Relaxed surfaces of Cs2CaTe2 (Ibam)

Miller indices refer to the conventional cell with roughly a = 8.2 Å, b = 15.6 Å, c = 7.6 Å. A slab's termination, or an adsorbate's site, needn't be the most stable one. Unless it was free, the lattice is the bulk crystal's, which may come from another functional.

A (010) slab (4 Ca, 8 Cs and 8 Te atoms), relaxed in r2SCAN+rVV10:
20
Lattice="7.6814 0 0 0 8.3062 0 0 0 28.6133" pbc="T T F"
Cs 3.841 1.37 8.249
Cs 0 6.936 8.249
Te 0 2.424 8.828
Te 3.841 5.882 8.828
Ca 1.92 4.153 10.442
Ca 5.761 4.153 10.442
Te 3.841 2.454 12.077
Te 0 5.852 12.077
Cs 0 1.321 12.739
Cs 3.841 6.986 12.739
Cs 3.841 2.832 15.875
Cs 0 5.474 15.875
Te 0 1.699 16.536
Te 3.841 6.607 16.536
Ca 1.92 0 18.171
Ca 5.761 0 18.171
Te 3.841 1.729 19.785
Te 0 6.577 19.785
Cs 0 2.783 20.364
Cs 3.841 5.523 20.364

A (110) slab (4 Ca, 8 Cs and 8 Te atoms), relaxed in r2SCAN+rVV10:
20
Lattice="7.6814 0 0 3.8407 8.7419 0 0 0 30.8507" pbc="T T F"
Cs 7.681 0.728 8.479
Te 3.841 0.657 9.56
Cs 7.681 5.49 10.372
Te 3.841 6.589 11.02
Ca 1.946 0.026 11.847
Ca 5.736 0.026 11.847
Te 7.681 2.299 12.415
Cs 3.841 3.414 13.033
Te 7.681 8.111 14.127
Cs 3.841 8.122 15.37
Cs 7.681 4.566 15.481
Te 3.841 4.577 16.724
Cs 3.841 0.532 17.818
Te 7.681 1.647 18.436
Ca 1.946 3.92 19.004
Ca 5.736 3.92 19.004
Te 7.681 6.099 19.831
Cs 3.841 7.198 20.479
Te 3.841 3.289 21.291
Cs 7.681 3.218 22.372

A (211) slab (6 Ca, 12 Cs and 12 Te atoms), relaxed in r2SCAN+rVV10:
30
Lattice="9.5484 0 0 0.2439 14.4609 0 0 0 25.6225" pbc="T T F"
Ca 9.267 12.715 8.465
Te 2.434 13.856 8.455
Cs 7.46 6.539 8.686
Cs 4.514 2.406 9.188
Te 0.949 4.534 9.218
Te 8.626 9.991 9.398
Cs 5.277 11.784 9.67
Ca 0.685 1.583 9.911
Cs 2.282 8.179 9.991
Te 7.485 0.26 10.173
Te 5.125 5.707 11.612
Ca 2.289 4.588 11.897
Cs 0.872 12.478 12.247
Te 2.139 1.682 12.665
Cs 8.011 3.452 12.761
Cs 7.716 8.684 12.861
Te 4.04 10.454 12.957
Cs 5.551 14.119 13.376
Ca 3.891 7.548 13.726
Te 1.054 6.429 14.01
Te 8.242 11.876 15.45
Cs 3.898 3.958 15.631
Ca 5.495 10.553 15.711
Cs 0.903 0.353 15.953
Te 7.102 2.146 16.225
Te 5.231 7.602 16.404
Cs 1.665 9.73 16.434
Cs 8.268 5.598 16.937
Te 3.99 12.741 17.168
Ca 6.705 13.882 17.158
